Relaxed crystal structures

Ce2Cd2Ga6Sb9 (P-3m1), relaxed in PBE:
{"group": "P-3m1", "cell": {"a": 4.451, "c": 34.203}, "sites": [["Ce", "2d", "1/3", "2/3", 0.0559], ["Cd", "2c", 0, 0, 0.147], ["Ga", "2d", "1/3", "2/3", 0.2539], ["Ga", "2d", "1/3", "2/3", 0.6416], ["Ga", "2c", 0, 0, 0.4631], ["Sb", "1a", 0, 0, 0], ["Sb", "2d", "1/3", "2/3", 0.8907], ["Sb", "2c", 0, 0, 0.2286], ["Sb", "2d", "1/3", "2/3", 0.3328], ["Sb", "2d", "1/3", "2/3", 0.5628]]}
